Relaxed structures: K2HgGeSe4

Films of K2HgGeSe4 with (100) faces were cut to different thicknesses. Each has the bulk's composition, and bare surfaces. Indices refer to the conventional cell of the ordered crystal (I-42m). The in-plane lattice was held at the bulk's, and all atoms relaxed.

The (100) surface of K2HgGeSe4 (I-42m), 4.0 Å film, relaxed in HSE06:
8
Lattice="8.1227 0 0 0 6.9291 0 0 0 15.6505" pbc="T T F"
Se 2.671 1.498 6.589
Se 5.452 5.431 6.589
K 0 0 7.825
Ge 4.061 0 7.825
K 0 3.465 7.825
Hg 4.061 3.465 7.825
Se 5.452 1.498 9.061
Se 2.671 5.431 9.061

The (100) surface of K2HgGeSe4 (I-42m), 4.0 Å film, relaxed in PBEsol:
8
Lattice="7.9368 0 0 0 6.8484 0 0 0 15.6505" pbc="T T F"
Se 2.591 1.493 6.562
Se 5.346 5.356 6.562
K 0 0 7.825
Ge 3.968 0 7.825
K 0 3.424 7.825
Hg 3.968 3.424 7.825
Se 5.346 1.493 9.089
Se 2.591 5.356 9.089

The (100) surface of K2HgGeSe4 (I-42m), 4.0 Å film, relaxed in r2SCAN:
8
Lattice="8.0474 0 0 0 6.9255 0 0 0 15.6505" pbc="T T F"
Se 2.637 1.494 6.575
Se 5.41 5.432 6.575
K 0 0 7.825
Ge 4.024 0 7.825
K 0 3.463 7.825
Hg 4.024 3.463 7.825
Se 5.41 1.494 9.076
Se 2.637 5.432 9.076

The (100) surface of K2HgGeSe4 (I-42m), 7.9 Å film, relaxed in HSE06:
16
Lattice="8.1227 0 0 0 6.9291 0 0 0 19.6187" pbc="T T F"
Se 2.638 1.423 6.347
Se 5.484 5.506 6.347
Hg 4.061 3.465 6.981
Ge 4.061 0 7.641
K 0 3.465 8.034
K 0 0 8.392
Se 5.352 1.538 8.876
Se 2.771 5.391 8.876
Se 1.291 1.926 10.743
Se 6.832 5.003 10.743
K 4.061 3.465 11.227
K 4.061 0 11.585
Ge 0 3.465 11.978
Hg 0 0 12.637
Se 6.7 2.041 13.271
Se 1.423 4.888 13.271

The (100) surface of K2HgGeSe4 (I-42m), 7.9 Å film, relaxed in PBEsol:
16
Lattice="7.9368 0 0 0 6.8484 0 0 0 19.6187" pbc="T T F"
Se 2.569 1.426 6.442
Se 5.368 5.422 6.442
Hg 3.968 3.424 7.369
Ge 3.968 0 7.746
K 0 3.424 7.955
K 0 0 8.226
Se 5.263 1.54 9.024
Se 2.674 5.308 9.024
Se 1.295 1.884 10.594
Se 6.642 4.965 10.594
K 3.968 3.424 11.393
K 3.968 0 11.664
Ge 0 3.424 11.873
Hg 0 0 12.249
Se 6.537 1.998 13.177
Se 1.399 4.851 13.177

The (100) surface of K2HgGeSe4 (I-42m), 7.9 Å film, relaxed in r2SCAN:
16
Lattice="8.0474 0 0 0 6.9255 0 0 0 19.6187" pbc="T T F"
Se 2.601 1.416 6.39
Se 5.446 5.509 6.39
Hg 4.024 3.463 7.052
Ge 4.024 0 7.702
K 0 3.463 8
K 0 0 8.336
Se 5.315 1.544 8.936
Se 2.733 5.381 8.936
Se 1.291 1.919 10.683
Se 6.756 5.007 10.683
K 4.024 3.463 11.283
K 4.024 0 11.619
Ge 0 3.463 11.917
Hg 0 0 12.566
Se 6.625 2.047 13.229
Se 1.422 4.879 13.229

The (100) surface of K2HgGeSe4 (I-42m), 11.9 Å film, relaxed in HSE06:
24
Lattice="8.1227 0 0 0 6.9291 0 0 0 23.5869" pbc="T T F"
Se 2.682 1.44 6.401
Se 5.44 5.489 6.401
Hg 4.061 3.465 7.355
Ge 4.061 0 7.712
K 0 3.465 7.798
K 0 0 8.05
Se 5.362 1.534 8.978
Se 2.761 5.395 8.978
Se 1.324 1.981 10.492
Se 6.799 4.948 10.492
Hg 0 0 11.793
K 4.061 0 11.793
Ge 0 3.465 11.793
K 4.061 3.465 11.793
Se 6.799 1.981 13.095
Se 1.324 4.948 13.095
Se 2.761 1.534 14.609
Se 5.362 5.395 14.609
K 0 0 15.537
K 0 3.465 15.789
Ge 4.061 0 15.875
Hg 4.061 3.465 16.232
Se 5.44 1.44 17.186
Se 2.682 5.489 17.186

The (100) surface of K2HgGeSe4 (I-42m), 11.9 Å film, relaxed in PBEsol:
24
Lattice="7.9368 0 0 0 6.8484 0 0 0 23.5869" pbc="T T F"
Se 2.604 1.436 6.496
Se 5.333 5.412 6.496
Hg 3.968 3.424 7.555
Ge 3.968 0 7.824
K 0 3.424 7.834
K 0 0 8.101
Se 5.278 1.535 9.111
Se 2.659 5.314 9.111
Se 1.331 1.947 10.473
Se 6.606 4.901 10.473
Hg 0 0 11.793
K 3.968 0 11.793
Ge 0 3.424 11.793
K 3.968 3.424 11.793
Se 6.606 1.947 13.114
Se 1.331 4.901 13.114
Se 2.659 1.535 14.476
Se 5.278 5.314 14.476
K 0 0 15.486
Ge 3.968 0 15.762
K 0 3.424 15.753
Hg 3.968 3.424 16.032
Se 5.333 1.436 17.091
Se 2.604 5.412 17.091

The (100) surface of K2HgGeSe4 (I-42m), 11.9 Å film, relaxed in r2SCAN:
24
Lattice="8.0474 0 0 0 6.9255 0 0 0 23.5869" pbc="T T F"
Se 2.645 1.43 6.44
Se 5.402 5.495 6.44
Hg 4.024 3.463 7.394
Ge 4.024 0 7.769
K 0 3.463 7.798
K 0 0 8.09
Se 5.327 1.537 9.036
Se 2.721 5.388 9.036
Se 1.329 1.985 10.482
Se 6.719 4.94 10.482
Hg 0 0 11.793
K 4.024 0 11.793
Ge 0 3.463 11.793
K 4.024 3.463 11.793
Se 6.719 1.985 13.105
Se 1.329 4.94 13.105
Se 2.721 1.537 14.55
Se 5.327 5.388 14.55
K 0 0 15.497
Ge 4.024 0 15.818
K 0 3.463 15.789
Hg 4.024 3.463 16.193
Se 5.402 1.43 17.147
Se 2.645 5.495 17.147

The (100) surface of K2HgGeSe4 (I-42m), 15.9 Å film, relaxed in HSE06:
32
Lattice="8.1227 0 0 0 6.9291 0 0 0 27.5551" pbc="T T F"
Se 2.67 1.434 6.337
Se 5.453 5.495 6.337
Hg 4.061 3.465 7.215
Ge 4.061 0 7.643
K 0 3.465 7.791
K 0 0 8.075
Se 5.359 1.54 8.898
Se 2.764 5.389 8.898
Se 1.292 1.962 10.49
Se 6.83 4.967 10.49
K 4.061 3.465 11.546
K 4.061 0 11.663
Ge 0 3.465 11.793
Hg 0 0 11.935
Se 6.782 2 13.106
Se 1.341 4.929 13.106
Se 2.721 1.465 14.45
Se 5.402 5.464 14.45
Hg 4.061 3.465 15.62
Ge 4.061 0 15.762
K 0 3.465 15.893
K 0 0 16.009
Se 5.354 1.503 17.066
Se 2.769 5.426 17.066
Se 1.297 1.925 18.657
Se 6.825 5.005 18.657
K 4.061 3.465 19.48
K 4.061 0 19.764
Ge 0 3.465 19.912
Hg 0 0 20.341
Se 6.731 2.031 21.218
Se 1.391 4.898 21.218

The (100) surface of K2HgGeSe4 (I-42m), 15.9 Å film, relaxed in PBEsol:
32
Lattice="7.9368 0 0 0 6.8484 0 0 0 27.5551" pbc="T T F"
Se 2.592 1.431 6.487
Se 5.345 5.417 6.487
Hg 3.968 3.424 7.505
Ge 3.968 0 7.81
K 0 3.424 7.859
K 0 0 8.142
Se 5.275 1.542 9.088
Se 2.662 5.307 9.088
Se 1.309 1.936 10.507
Se 6.628 4.912 10.507
K 3.968 0 11.731
K 3.968 3.424 11.7
Ge 0 3.424 11.834
Hg 0 0 11.907
Se 6.594 1.953 13.156
Se 1.343 4.896 13.156
Se 2.625 1.471 14.399
Se 5.312 5.377 14.399
Hg 3.968 3.424 15.649
Ge 3.968 0 15.721
K 0 3.424 15.825
K 0 0 15.856
Se 5.277 1.488 17.048
Se 2.66 5.361 17.048
Se 1.307 1.883 18.467
Se 6.63 4.966 18.467
K 3.968 3.424 19.413
K 3.968 0 19.696
Ge 0 3.424 19.745
Hg 0 0 20.05
Se 6.561 1.993 21.068
Se 1.376 4.856 21.068

The (100) surface of K2HgGeSe4 (I-42m), 15.9 Å film, relaxed in r2SCAN:
32
Lattice="8.0474 0 0 0 6.9255 0 0 0 27.5551" pbc="T T F"
Se 2.632 1.424 6.396
Se 5.416 5.501 6.396
Hg 4.024 3.463 7.277
Ge 4.024 0 7.721
K 0 3.463 7.802
K 0 0 8.119
Se 5.323 1.546 8.975
Se 2.725 5.38 8.975
Se 1.301 1.968 10.491
Se 6.747 4.958 10.491
K 4.024 3.463 11.613
K 4.024 0 11.685
Ge 0 3.463 11.804
Hg 0 0 11.936
Se 6.702 2 13.126
Se 1.345 4.926 13.126
Se 2.678 1.463 14.429
Se 5.369 5.463 14.429
Hg 4.024 3.463 15.619
Ge 4.024 0 15.751
K 0 0 15.942
K 0 3.463 15.87
Se 5.324 1.495 17.064
Se 2.723 5.431 17.064
Se 1.299 1.917 18.58
Se 6.748 5.009 18.58
K 4.024 3.463 19.436
K 4.024 0 19.753
Ge 0 3.463 19.834
Hg 0 0 20.279
Se 6.655 2.039 21.159
Se 1.392 4.887 21.159
